Relaxed structures from a DFT study of a vacancy of B beside an adatom of H in free-standing monolayer h-BN

They can include metastable forms and reference structures, such as a clean host or a free molecule. Learned potentials proposed many of the starting structures, and made any amorphous part.

A slab (B80HN81, charge +2), relaxed in r2SCAN+rVV10:
162
Lattice="22.4948 0 0 -11.2474 19.4811 0 0 0 16" pbc="T T F"
H 10.702 19.164 7.431
N 9.845 18.67 7.605
B 9.928 17.293 7.912
B 8.692 19.432 7.906
N 20.009 1.389 8.084
N 8.697 16.566 8.081
N 11.208 16.634 8.092
B 7.453 17.29 8.109
N 7.448 18.73 8.073
N 17.498 1.424 8.203
B 21.284 2.042 8.239
B 18.763 2.129 8.187
N 9.983 14.442 8.218
B 8.718 15.139 8.199
B 11.225 15.185 8.196
N 6.212 16.574 8.221
B 12.412 17.411 8.238
B 6.221 19.461 8.185
N 0.113 1.437 8.335
N 14.999 1.436 8.329
B 16.253 2.152 8.283
N -1.207 3.529 8.326
N 16.259 3.595 8.315
N 18.767 3.571 8.275
B 17.515 4.306 8.312
B 20.026 4.271 8.317
N 17.511 5.751 8.348
N 8.743 12.272 8.348
N 11.243 12.283 8.327
N 13.737 12.289 8.35
B 7.485 12.98 8.345
B 9.991 13 8.298
B 12.487 13.015 8.319
N 7.474 14.417 8.281
N 12.476 14.467 8.279
B 6.222 15.135 8.285
B 13.712 15.207 8.313
N 3.726 16.582 8.347
N -8.794 16.671 8.32
B 4.971 17.302 8.277
N 4.975 18.745 8.266
N -9.944 18.861 8.31
B 3.736 19.473 8.326
B 2.523 0.067 8.429
N 12.504 1.442 8.425
B 1.319 2.15 8.441
B 13.754 2.162 8.383
N 13.759 3.606 8.391
B 0.02 4.291 8.412
B 12.512 4.332 8.43
B 15.011 4.323 8.361
N -2.479 5.727 8.363
N 0.01 5.741 8.437
N 12.511 5.777 8.429
N 15.01 5.768 8.376
B -3.731 6.464 8.365
B -1.24 6.465 8.409
B 13.761 6.496 8.401
B 16.261 6.484 8.367
N -3.742 7.915 8.39
N -1.248 7.913 8.429
N 11.259 7.947 8.434
N 13.756 7.942 8.397
N 16.254 7.931 8.379
B -4.992 8.65 8.388
B -2.497 8.641 8.415
B 10.008 8.669 8.442
B 12.507 8.669 8.405
B 15.004 8.662 8.385
N -5.003 10.099 8.398
N -2.505 10.089 8.429
N 7.501 10.107 8.446
N 10.003 10.113 8.406
N 12.5 10.115 8.382
N 14.996 10.11 8.38
B -6.252 10.832 8.387
B -3.755 10.819 8.417
B -1.258 10.812 8.448
B 6.245 10.82 8.443
B 8.75 10.83 8.402
B 11.25 10.838 8.372
B 13.746 10.84 8.37
N -6.263 12.282 8.386
N -3.762 12.266 8.424
N 3.735 12.256 8.44
N 6.237 12.26 8.399
B -7.514 13.017 8.362
B -5.012 12.997 8.409
B -2.512 12.985 8.442
B 2.484 12.977 8.441
B 4.984 12.976 8.4
N -5.018 14.443 8.418
N 2.481 14.419 8.419
N 4.977 14.416 8.356
N -7.527 14.471 8.356
B 1.233 15.144 8.433
B 3.728 15.14 8.374
B -6.268 15.175 8.398
B -3.764 15.157 8.444
N -6.269 16.618 8.422
N 1.234 16.588 8.425
B -0.011 17.313 8.449
B 2.482 17.309 8.385
B -7.52 17.352 8.399
N 2.488 18.752 8.379
B 1.245 19.479 8.421
B 5.016 0.024 8.504
B 7.507 0.009 8.513
B 10 0.003 8.483
N 10.011 1.447 8.495
N 2.575 1.486 8.5
N 5.039 1.462 8.548
N 7.521 1.452 8.538
B 3.806 2.197 8.543
B 8.768 2.173 8.524
B 11.259 2.168 8.464
N 1.281 3.603 8.467
N 8.769 3.617 8.53
N 11.263 3.612 8.467
B 2.529 4.331 8.52
B 7.523 4.343 8.55
B 10.016 4.338 8.498
N 2.512 5.771 8.518
N 7.517 5.785 8.539
N 10.014 5.782 8.489
B 1.255 6.477 8.481
B 3.761 6.496 8.534
B 6.267 6.506 8.54
B 8.765 6.505 8.505
B 11.263 6.502 8.452
N 1.249 7.922 8.482
N 3.753 7.936 8.517
N 6.258 7.946 8.515
N 8.76 7.948 8.48
B -0.003 8.641 8.459
B 2.497 8.649 8.496
B 5.003 8.659 8.506
B 7.507 8.667 8.483
N -0.008 10.087 8.462
N 2.492 10.092 8.482
N 4.995 10.099 8.477
B 1.24 10.811 8.469
B 3.741 10.814 8.469
N -1.263 12.258 8.452
N 1.236 12.255 8.459
B -0.014 12.979 8.455
N -2.515 14.43 8.45
N -0.016 14.423 8.451
B -1.264 15.149 8.456
N -3.762 16.602 8.463
N -1.262 16.593 8.463
B -5.01 17.329 8.463
B -2.508 17.319 8.475
N -7.486 18.789 8.451
N -4.993 18.771 8.498
N -2.497 18.763 8.494
N -0.004 18.757 8.454
B 6.282 2.182 8.557
N 3.786 3.631 8.557
N 6.277 3.624 8.569
B 5.031 4.349 8.566
N 5.018 5.787 8.555

A slab (B80HN81, charge +1, net moment 1 μB), relaxed in r2SCAN+rVV10:
162
Lattice="22.4948 0 0 -11.2474 19.4811 0 0 0 16" pbc="T T F"
H 10.771 19.201 7.704
N 9.906 18.705 7.859
B 9.968 17.297 8.029
B 8.719 19.464 8.023
N 19.982 1.43 8.096
B 18.738 2.158 8.15
N 8.724 16.576 8.13
N 11.229 16.589 8.109
B 7.48 17.304 8.147
N 7.472 18.748 8.125
N 14.993 1.441 8.232
N 17.488 1.439 8.169
B 13.745 2.165 8.249
B 16.242 2.163 8.206
B 21.215 2.156 8.178
N -1.25 3.613 8.207
N 13.748 3.607 8.249
N 16.245 3.606 8.216
N 18.743 3.603 8.189
B 0.003 4.333 8.247
B 14.997 4.328 8.236
B 17.493 4.327 8.211
B 19.991 4.329 8.204
N -2.5 5.771 8.227
N 14.997 5.772 8.243
N 17.496 5.77 8.228
B -3.75 6.492 8.233
B -1.251 6.495 8.246
B 16.247 6.493 8.239
N -3.75 7.935 8.246
N 16.246 7.936 8.246
B -5 8.658 8.248
B 14.997 8.658 8.249
N 12.498 10.102 8.247
N 14.996 10.101 8.248
B 11.247 10.822 8.242
B 13.746 10.824 8.243
N 8.745 12.263 8.238
N 11.245 12.265 8.224
N 13.745 12.266 8.235
B -7.499 12.986 8.24
B 7.493 12.98 8.242
B 9.993 12.984 8.214
B 12.495 12.987 8.22
N -7.499 14.43 8.236
N 7.487 14.421 8.223
N 9.99 14.424 8.178
N 12.492 14.43 8.2
B 6.238 15.144 8.229
B 8.736 15.141 8.18
B 11.239 15.147 8.161
B 13.743 15.148 8.215
N -8.744 16.591 8.22
N 6.233 16.586 8.205
B 4.988 17.311 8.227
B 12.475 17.296 8.194
N 4.986 18.754 8.218
B 3.741 19.478 8.237
B 6.232 19.475 8.174
B 2.535 0.031 8.284
B 5.02 0.007 8.289
B 7.508 0.001 8.288
B 10 0.001 8.282
B 12.496 0 8.268
N 7.509 1.446 8.291
N 10.003 1.444 8.281
N 12.498 1.442 8.264
N 2.533 1.462 8.292
N 5.018 1.45 8.296
N 0.019 1.603 8.257
B 1.297 2.181 8.276
B 3.777 2.179 8.295
B 6.264 2.172 8.294
B 8.757 2.168 8.286
B 11.251 2.165 8.272
N 1.265 3.63 8.273
N 3.765 3.62 8.294
N 6.26 3.614 8.294
N 8.755 3.611 8.284
N 11.251 3.609 8.27
B 2.516 4.344 8.284
B 5.014 4.34 8.293
B 7.508 4.334 8.288
B 10.003 4.332 8.276
B 12.5 4.331 8.26
N 0.002 5.775 8.255
N 2.506 5.782 8.282
N 5.007 5.78 8.289
N 7.505 5.777 8.284
N 10.002 5.774 8.273
N 12.5 5.773 8.259
B 1.253 6.498 8.271
B 3.757 6.5 8.286
B 6.255 6.499 8.286
B 8.754 6.497 8.277
B 11.251 6.495 8.265
B 13.748 6.495 8.252
N -1.251 7.936 8.257
N 1.25 7.938 8.274
N 3.752 7.941 8.283
N 6.252 7.94 8.282
N 8.751 7.939 8.272
N 11.25 7.938 8.261
N 13.748 7.937 8.252
B -2.5 8.658 8.254
B -0.001 8.657 8.268
B 2.499 8.66 8.28
B 5.002 8.661 8.282
B 7.501 8.659 8.274
B 10 8.66 8.262
B 12.499 8.66 8.254
N -5 10.1 8.253
N -2.501 10.1 8.262
N -0.002 10.1 8.273
N 2.498 10.101 8.28
N 4.998 10.101 8.279
N 7.498 10.101 8.268
N 9.998 10.101 8.253
B -6.249 10.823 8.251
B -3.75 10.821 8.26
B -1.253 10.822 8.27
B 1.248 10.822 8.278
B 3.747 10.821 8.279
B 6.247 10.821 8.27
B 8.748 10.822 8.254
N -6.25 12.266 8.25
N -3.751 12.265 8.264
N -1.252 12.264 8.274
N 1.246 12.263 8.279
N 3.744 12.263 8.276
N 6.244 12.262 8.262
B -5.001 12.987 8.258
B -2.501 12.986 8.271
B -0.003 12.984 8.278
B 2.494 12.985 8.278
B 4.994 12.983 8.266
N -4.999 14.429 8.262
N -2.501 14.429 8.275
N -0.004 14.428 8.28
N 2.493 14.427 8.275
N 4.99 14.424 8.256
B 1.246 15.149 8.277
B 3.742 15.146 8.263
B -6.248 15.152 8.253
B -3.75 15.15 8.272
B -1.253 15.15 8.279
N -6.245 16.594 8.263
N -3.747 16.594 8.278
N -1.251 16.593 8.281
N 1.245 16.592 8.276
N 3.74 16.59 8.255
B -7.493 17.316 8.256
B -4.995 17.317 8.277
B -2.498 17.316 8.282
B -0.002 17.314 8.279
B 2.492 17.314 8.264
N -9.851 18.696 8.277
N -7.472 18.761 8.279
N -4.987 18.76 8.286
N -2.494 18.759 8.285
N 0 18.758 8.277
N 2.494 18.757 8.259

A slab (B80HN81, net moment 2 μB), relaxed in r2SCAN+rVV10:
162
Lattice="22.4948 0 0 -11.2474 19.4811 0 0 0 16" pbc="T T F"
H 10.781 19.211 7.612
N -0.002 1.646 7.657
N -9.822 18.656 7.659
N 9.92 18.715 7.837
B 2.53 0.011 7.932
B 1.275 2.186 7.93
B 21.211 2.187 7.907
B 12.5 17.276 7.911
N 2.506 1.447 8.02
N 19.983 1.444 7.994
N -1.261 3.635 8.024
N -8.73 16.571 8.028
N 11.242 16.583 7.996
B 9.983 17.302 7.982
B 8.728 19.475 7.981
B 3.755 2.168 8.144
B 18.739 2.166 8.115
N 1.257 3.632 8.053
N 18.74 3.612 8.147
B -0.002 4.344 8.077
B 19.983 4.343 8.12
B 11.246 15.145 8.118
B 13.753 15.134 8.124
N 8.738 16.584 8.132
B -7.486 17.307 8.081
N -7.473 18.753 8.057
N 7.484 18.756 8.131
B 5.013 0 8.161
B 17.489 -0.001 8.207
N 5.003 1.444 8.193
N 17.492 1.444 8.197
N 3.752 3.61 8.191
B 2.507 4.341 8.157
B 17.492 4.331 8.229
N -2.504 5.782 8.197
N -0.001 5.782 8.179
N 2.502 5.78 8.23
B -1.252 6.501 8.217
B 1.25 6.5 8.234
B 12.497 12.982 8.232
N -7.492 14.421 8.202
N 9.997 14.426 8.198
N 12.498 14.423 8.151
B -6.244 15.146 8.222
B 8.744 15.146 8.208
N -6.241 16.589 8.184
B -4.993 17.313 8.239
B 7.492 17.312 8.175
N -4.991 18.757 8.234
B 7.503 0 8.293
B 14.995 0 8.324
N 7.5 1.443 8.303
N 14.996 1.443 8.316
B 6.251 2.165 8.265
B 8.749 2.165 8.342
B 13.747 2.165 8.346
B 16.245 2.165 8.263
N 6.25 3.608 8.293
N 13.746 3.608 8.346
N 16.244 3.609 8.271
B 5.001 4.331 8.264
B 7.499 4.329 8.335
B 14.995 4.329 8.317
N 5 5.773 8.3
N 14.995 5.772 8.327
N 17.494 5.774 8.263
B -3.754 6.499 8.253
B 3.752 6.498 8.289
B 6.249 6.494 8.339
B 13.746 6.493 8.35
B 16.244 6.494 8.306
N -3.751 7.94 8.295
N -1.251 7.941 8.279
N 1.25 7.94 8.294
N 3.75 7.939 8.33
N 13.746 7.936 8.348
N 16.245 7.937 8.323
B -5 8.659 8.317
B -2.501 8.661 8.303
B 0 8.661 8.306
B 2.5 8.661 8.33
B 14.996 8.657 8.334
N -4.999 10.101 8.328
N -2.499 10.102 8.334
N 0 10.103 8.346
N 9.998 10.1 8.347
N 12.497 10.1 8.328
N 14.997 10.1 8.324
B -6.248 10.821 8.318
B -3.749 10.823 8.333
B -1.25 10.824 8.349
B 8.748 10.822 8.345
B 11.247 10.821 8.318
B 13.747 10.82 8.308
N -6.246 12.262 8.298
N -3.748 12.265 8.335
N 8.748 12.264 8.316
N 11.247 12.263 8.273
N 13.748 12.262 8.266
B -7.496 12.981 8.256
B -4.997 12.985 8.306
B 7.498 12.985 8.323
B 9.997 12.985 8.264
N -4.995 14.427 8.283
N -2.498 14.429 8.349
N 7.496 14.427 8.287
B -3.747 15.15 8.311
B 6.247 15.15 8.305
N -3.746 16.593 8.299
N 6.244 16.592 8.269
B -2.497 17.315 8.335
B 4.997 17.316 8.305
N -2.497 18.759 8.334
N 4.995 18.759 8.287
B 10 0 8.36
B 12.497 0 8.371
N 9.998 1.443 8.362
N 12.497 1.443 8.368
B 11.248 2.165 8.37
N 8.748 3.607 8.353
N 11.247 3.607 8.373
B 9.998 4.329 8.369
B 12.497 4.329 8.364
N 7.498 5.772 8.352
N 9.998 5.772 8.374
N 12.497 5.772 8.366
B 8.748 6.494 8.368
B 11.247 6.493 8.371
N 6.249 7.937 8.36
N 8.748 7.936 8.372
N 11.247 7.936 8.366
B 5 8.659 8.356
B 7.499 8.658 8.368
B 9.998 8.658 8.364
B 12.497 8.657 8.35
N 2.5 10.102 8.362
N 4.999 10.102 8.372
N 7.499 10.101 8.366
B 1.25 10.824 8.365
B 3.75 10.823 8.375
B 6.249 10.823 8.368
N -1.249 12.266 8.366
N 1.25 12.266 8.384
N 3.749 12.266 8.384
N 6.248 12.265 8.36
B -2.498 12.987 8.351
B 0.001 12.987 8.38
B 2.5 12.987 8.387
B 4.999 12.987 8.368
N 0.001 14.43 8.385
N 2.499 14.43 8.388
N 4.998 14.429 8.355
B -1.249 15.151 8.368
B 1.25 15.152 8.388
B 3.749 15.152 8.368
N -1.248 16.594 8.366
N 1.25 16.595 8.386
N 3.748 16.594 8.355
B 0.001 17.316 8.378
B 2.499 17.316 8.37
N 0.001 18.759 8.376
N 2.499 18.759 8.362

A slab (B80HN81), relaxed in r2SCAN+rVV10:
162
Lattice="22.4948 0 0 -11.2474 19.4811 0 0 0 16" pbc="T T F"
B 5.015 0.024 7.512
B 7.507 0.009 7.516
B 10.001 0.003 7.537
N 10.011 1.447 7.536
N 2.575 1.486 7.502
N 5.038 1.463 7.483
N 7.521 1.452 7.504
B 3.806 2.197 7.483
B 6.282 2.182 7.489
B 8.768 2.173 7.52
N 1.282 3.604 7.544
N 3.786 3.632 7.484
N 6.277 3.623 7.489
N 8.769 3.617 7.524
B 2.529 4.331 7.514
B 5.031 4.349 7.49
B 7.523 4.343 7.511
N 2.513 5.771 7.524
N 5.018 5.787 7.506
N 7.517 5.785 7.526
B 3.762 6.497 7.518
B 6.267 6.506 7.522
N 3.753 7.936 7.532
N 6.258 7.946 7.54
B 2.498 8.649 7.545
B 5.003 8.659 7.54
N -1.261 16.593 7.549
B -2.508 17.319 7.543
N -7.486 18.788 7.542
N -4.993 18.771 7.522
N -2.497 18.763 7.529
N -0.003 18.757 7.549
B 2.521 0.065 7.552
N 0.112 1.438 7.641
N 12.504 1.442 7.575
N 15 1.436 7.636
B 1.317 2.151 7.555
B 11.259 2.168 7.558
B 13.755 2.162 7.607
N 11.263 3.612 7.567
N 13.759 3.606 7.614
B 0.02 4.292 7.593
B 10.016 4.338 7.551
B 12.512 4.332 7.595
B 15.011 4.323 7.64
N -2.478 5.727 7.643
N 0.01 5.743 7.581
N 10.014 5.781 7.564
N 12.511 5.777 7.605
N 15.01 5.768 7.639
B -3.731 6.465 7.647
B -1.239 6.465 7.609
B 1.255 6.478 7.552
B 8.765 6.505 7.553
B 11.263 6.502 7.592
B 13.761 6.496 7.626
B 16.261 6.484 7.648
N -3.742 7.916 7.636
N -1.248 7.914 7.6
N 1.249 7.922 7.556
N 8.76 7.947 7.57
N 11.259 7.946 7.607
N 13.756 7.942 7.634
N 16.254 7.931 7.646
B -4.992 8.65 7.64
B -2.497 8.642 7.615
B -0.002 8.642 7.576
B 7.508 8.666 7.563
B 10.008 8.669 7.599
B 12.507 8.668 7.629
B 15.004 8.662 7.644
N -5.002 10.099 7.634
N -2.505 10.089 7.607
N -0.008 10.088 7.573
N 2.492 10.092 7.551
N 4.996 10.099 7.554
N 7.501 10.107 7.582
N 10.003 10.112 7.621
N 12.501 10.114 7.644
N 14.996 10.11 7.648
B -6.252 10.833 7.641
B -3.754 10.82 7.617
B -1.258 10.813 7.586
B 1.24 10.812 7.561
B 3.741 10.815 7.554
B 6.245 10.82 7.575
B 8.75 10.83 7.615
B 11.25 10.838 7.647
N -6.263 12.282 7.637
N -3.762 12.266 7.607
N -1.263 12.258 7.578
N 1.236 12.255 7.56
N 3.736 12.256 7.562
N 6.238 12.26 7.593
N 8.744 12.272 7.646
B -5.011 12.997 7.616
B -2.512 12.985 7.586
B -0.014 12.979 7.565
B 2.485 12.977 7.561
B 4.984 12.977 7.584
B 7.486 12.981 7.634
N -5.018 14.443 7.6
N -2.515 14.43 7.572
N -0.016 14.423 7.559
N 2.481 14.419 7.565
N 4.977 14.417 7.603
N -7.526 14.47 7.646
B -1.264 15.149 7.559
B 1.234 15.144 7.56
B 3.729 15.14 7.588
B -6.268 15.175 7.61
B -3.764 15.158 7.575
N -6.269 16.618 7.582
N -3.762 16.601 7.555
N 1.234 16.588 7.559
N 3.727 16.582 7.6
B -5.01 17.329 7.551
B -0.011 17.313 7.551
B 2.483 17.309 7.58
B -7.52 17.352 7.593
N 2.489 18.753 7.586
N -9.947 18.858 7.634
B 1.246 19.479 7.569
B 3.738 19.473 7.627
N 17.499 1.424 7.746
B 21.282 2.042 7.729
B 16.254 2.151 7.681
N -1.207 3.53 7.659
N 16.26 3.595 7.667
N 18.767 3.571 7.7
B 17.516 4.305 7.674
B 20.025 4.271 7.672
N 17.512 5.752 7.657
B 13.746 10.84 7.652
N 11.244 12.283 7.676
N 13.737 12.289 7.662
B -7.514 13.017 7.65
B 9.991 13 7.691
B 12.487 13.016 7.682
N 7.475 14.418 7.673
N 12.476 14.467 7.708
B 6.224 15.136 7.659
B 13.712 15.206 7.676
N 6.213 16.574 7.706
N -8.793 16.671 7.662
B 4.973 17.302 7.656
B 12.409 17.41 7.734
N 4.977 18.745 7.666
B 6.224 19.461 7.749
B 18.764 2.127 7.771
N 9.983 14.442 7.756
B 8.719 15.14 7.756
B 11.224 15.186 7.78
B 7.454 17.291 7.82
N 20.009 1.387 7.87
N 8.698 16.568 7.862
N 11.206 16.634 7.879
N 7.45 18.729 7.856
B 9.925 17.295 8.05
B 8.693 19.428 8.045
N 9.839 18.668 8.374
H 10.699 19.166 8.517

A slab (B80HN81), relaxed in HSE06:
162
Lattice="22.4557 0 0 -11.2278 19.4472 0 0 0 16" pbc="T T F"
H 10.729 19.159 7.596
N 0.02 1.625 7.832
N -9.81 18.652 7.828
N 9.877 18.667 7.818
N 19.948 1.431 8.044
B 21.178 2.166 8.007
N 11.213 16.56 8.043
B 9.948 17.266 8.005
B 12.465 17.258 8.004
B 8.699 19.43 8.006
B 2.536 0.024 8.064
B 1.289 2.184 8.066
N -1.251 3.614 8.105
N -8.723 16.556 8.103
B 5.01 0.005 8.249
N 17.46 1.438 8.232
N 2.518 1.453 8.154
B 18.707 2.156 8.157
N 1.262 3.626 8.159
N 18.71 3.6 8.188
B 0.002 4.33 8.16
B 2.509 4.336 8.25
B 17.464 4.32 8.248
B 19.954 4.326 8.169
N -2.496 5.765 8.224
N 0.001 5.768 8.234
B -1.248 6.485 8.247
B 12.474 12.964 8.247
N -7.483 14.403 8.224
N 9.975 14.402 8.231
N 12.473 14.404 8.186
B -6.235 15.123 8.247
B 8.722 15.116 8.249
B 11.221 15.123 8.156
B 13.724 15.117 8.168
N 8.711 16.548 8.174
N -6.232 16.564 8.234
B -7.476 17.283 8.159
B 7.469 17.277 8.218
N -7.456 18.727 8.157
N 7.459 18.717 8.175
B 7.494 0.002 8.345
N 5.003 1.445 8.287
N 14.969 1.44 8.341
B 3.761 2.171 8.251
B 6.248 2.166 8.34
B 16.216 2.16 8.289
N 3.753 3.61 8.288
N 16.217 3.601 8.287
B 5 4.328 8.34
B 14.971 4.322 8.321
N 2.501 5.772 8.299
N 14.971 5.762 8.319
N 17.465 5.761 8.267
B -3.744 6.484 8.258
B 1.249 6.487 8.285
B 3.748 6.489 8.345
B 13.724 6.483 8.337
B 16.218 6.482 8.297
N -3.743 7.923 8.284
N -1.248 7.924 8.288
N 1.248 7.925 8.323
N 13.724 7.923 8.329
N 16.218 7.923 8.302
B -4.991 8.643 8.297
B -2.496 8.644 8.296
B -0.001 8.644 8.318
B 12.477 8.644 8.337
B 14.971 8.643 8.312
N -4.99 10.083 8.303
N -2.496 10.084 8.317
N -0.001 10.084 8.344
N 12.476 10.084 8.318
N 14.97 10.084 8.302
B -6.238 10.803 8.297
B -3.743 10.804 8.312
B -1.249 10.804 8.338
B 11.228 10.804 8.32
B 13.723 10.804 8.296
N -6.237 12.244 8.284
N -3.743 12.244 8.317
N 8.731 12.243 8.339
N 11.227 12.244 8.285
N 13.722 12.245 8.266
B -7.485 12.963 8.258
B -4.99 12.964 8.296
B -2.496 12.964 8.338
B 9.978 12.963 8.287
N -4.989 14.404 8.289
N -2.495 14.404 8.345
N 7.477 14.398 8.328
B -3.742 15.124 8.319
B 6.23 15.12 8.346
N -3.74 16.565 8.324
N 6.225 16.559 8.314
B -4.985 17.286 8.285
B 4.982 17.283 8.347
N -4.979 18.727 8.299
N 4.98 18.724 8.329
B 6.224 19.443 8.25
B 9.983 0.001 8.388
B 12.475 0 8.394
B 14.965 -0.001 8.356
N 7.492 1.442 8.361
N 9.984 1.441 8.392
N 12.476 1.441 8.388
B 8.739 2.163 8.383
B 11.231 2.162 8.391
B 13.723 2.161 8.363
N 6.245 3.606 8.362
N 8.738 3.604 8.39
N 11.231 3.603 8.386
N 13.724 3.602 8.353
B 7.492 4.325 8.383
B 9.985 4.324 8.389
B 12.478 4.323 8.368
N 4.995 5.767 8.361
N 7.49 5.765 8.389
N 9.984 5.764 8.386
N 12.477 5.763 8.36
B 6.243 6.486 8.382
B 8.737 6.485 8.389
B 11.231 6.484 8.37
N 3.745 7.927 8.367
N 6.24 7.925 8.39
N 8.735 7.925 8.385
N 11.23 7.924 8.36
B 2.496 8.645 8.357
B 4.992 8.645 8.386
B 7.488 8.645 8.389
B 9.982 8.645 8.367
N 2.494 10.084 8.377
N 4.99 10.084 8.395
N 7.486 10.084 8.385
N 9.981 10.084 8.352
B 1.246 10.804 8.369
B 3.742 10.803 8.393
B 6.237 10.803 8.391
B 8.733 10.804 8.361
N -1.249 12.244 8.352
N 1.245 12.243 8.385
N 3.74 12.243 8.401
N 6.235 12.242 8.387
B -0.002 12.964 8.375
B 2.492 12.963 8.398
B 4.987 12.962 8.394
B 7.482 12.961 8.354
N -0.002 14.404 8.385
N 2.491 14.403 8.404
N 4.984 14.401 8.388
B -1.248 15.124 8.37
B 1.245 15.124 8.399
B 3.738 15.123 8.396
N -1.248 16.565 8.379
N 1.245 16.564 8.403
N 3.736 16.563 8.389
B -2.493 17.286 8.358
B -0.001 17.286 8.395
B 2.491 17.285 8.396
N -2.491 18.727 8.369
N 0 18.726 8.398
N 2.491 18.726 8.389

A slab (B80HN81, charge -1, net moment 1 μB), relaxed in r2SCAN+rVV10:
162
Lattice="22.4948 0 0 -11.2474 19.4811 0 0 0 16" pbc="T T F"
B 6.257 2.168 7.75
N 6.261 3.614 7.748
B 2.501 0.014 7.84
B 5.008 0.004 7.775
B 7.503 0.001 7.756
B 9.999 0 7.774
B 12.494 -0.002 7.818
N 5.019 1.45 7.757
N 7.51 1.446 7.752
N 10.004 1.444 7.779
N 12.498 1.442 7.828
N 2.534 1.462 7.804
B 1.263 2.158 7.838
B 3.76 2.171 7.77
B 8.754 2.166 7.766
B 11.251 2.165 7.808
N 1.268 3.627 7.811
N 3.766 3.621 7.758
N 8.756 3.611 7.773
N 11.253 3.609 7.819
B 0.008 4.319 7.837
B 2.508 4.334 7.776
B 5.006 4.334 7.75
B 7.504 4.332 7.763
B 10.003 4.331 7.802
B 12.503 4.329 7.849
N 0.004 5.774 7.811
N 2.507 5.783 7.766
N 5.007 5.781 7.752
N 7.506 5.777 7.774
N 10.004 5.775 7.815
B -1.245 6.487 7.828
B 1.251 6.491 7.782
B 3.753 6.497 7.757
B 6.253 6.497 7.767
B 8.753 6.497 7.802
B 11.252 6.496 7.844
N -1.249 7.936 7.81
N 1.25 7.939 7.773
N 3.751 7.942 7.761
N 6.252 7.941 7.78
N 8.752 7.94 7.819
B -2.498 8.654 7.824
B -0.001 8.655 7.786
B 2.498 8.657 7.766
B 5 8.659 7.775
B 7.501 8.661 7.808
B 10.001 8.662 7.849
N -4.999 10.101 7.848
N -2.501 10.1 7.809
N -0.003 10.1 7.778
N 2.496 10.101 7.769
N 4.997 10.101 7.788
N 7.498 10.102 7.829
B -3.75 10.822 7.823
B -1.252 10.82 7.788
B 1.246 10.82 7.772
B 3.745 10.82 7.783
B 6.246 10.821 7.819
N -3.751 12.265 7.809
N -1.253 12.263 7.779
N 1.244 12.263 7.773
N 3.742 12.261 7.796
N 6.24 12.26 7.842
B -5.001 12.99 7.824
B -2.503 12.986 7.788
B -0.005 12.984 7.774
B 2.493 12.983 7.788
B 4.991 12.982 7.829
N -4.999 14.431 7.809
N -2.501 14.428 7.777
N -0.005 14.427 7.773
N 2.49 14.425 7.8
B -1.254 15.15 7.771
B 1.243 15.148 7.788
B 3.739 15.146 7.834
B -6.252 15.159 7.828
B -3.752 15.152 7.785
N -6.244 16.596 7.811
N -3.747 16.593 7.772
N -1.251 16.592 7.768
N 1.242 16.59 7.796
B -7.503 17.328 7.837
B -5 17.318 7.781
B -2.501 17.316 7.764
B -0.004 17.314 7.782
B 2.491 17.312 7.828
N -7.472 18.765 7.811
N -4.985 18.76 7.764
N -2.494 18.759 7.76
N -0.001 18.757 7.788
N 2.49 18.755 7.841
N 14.994 1.44 7.888
N 0.041 1.507 7.903
B -1.216 2.123 7.941
B 13.75 2.162 7.861
B 16.251 2.158 7.918
N -1.242 3.602 7.89
N 13.75 3.607 7.869
N 16.249 3.604 7.908
N 18.75 3.599 7.921
B -2.485 4.314 7.894
B 15.004 4.326 7.888
B 17.507 4.319 7.907
N -2.495 5.768 7.863
N 12.502 5.774 7.859
N 15.001 5.771 7.887
N 17.5 5.768 7.889
B -3.742 6.486 7.869
B 13.753 6.494 7.876
B 16.253 6.49 7.886
N -3.747 7.934 7.851
N 11.251 7.94 7.859
N 13.75 7.938 7.881
N 16.249 7.936 7.878
B -4.996 8.656 7.86
B 12.501 8.663 7.877
B 15 8.66 7.881
N 9.999 10.104 7.87
N 12.499 10.105 7.888
N 14.997 10.104 7.879
B -6.248 10.826 7.861
B 8.748 10.826 7.863
B 11.248 10.83 7.89
B 13.747 10.831 7.887
N -6.25 12.268 7.851
N 8.744 12.265 7.89
N 11.246 12.269 7.911
N 13.746 12.271 7.89
B -7.501 12.997 7.87
B 7.491 12.982 7.882
B 9.995 12.995 7.921
B 12.494 13.002 7.909
N -7.5 14.436 7.864
N 4.985 14.421 7.853
N 7.481 14.417 7.914
N 12.493 14.438 7.924
B 6.235 15.143 7.901
B -8.754 15.172 7.896
N -8.749 16.604 7.892
N 3.734 16.587 7.852
N 6.224 16.581 7.934
B 4.985 17.309 7.9
B -10.016 17.367 7.943
N -9.923 18.764 7.907
N 4.978 18.751 7.912
B 3.741 19.477 7.88
N 17.491 1.436 7.958
N 19.994 1.425 8.018
B 18.761 2.148 7.967
N 9.989 14.429 7.961
B 8.732 15.142 7.966
B 11.241 15.173 7.97
N 8.713 16.567 8.024
N 11.232 16.602 8.021
B 7.476 17.304 8.001
N 7.457 18.743 8.023
B 6.232 19.471 7.963
B 9.963 17.302 8.106
B 8.718 19.458 8.105
H 10.772 19.204 8.24
N 9.887 18.696 8.252
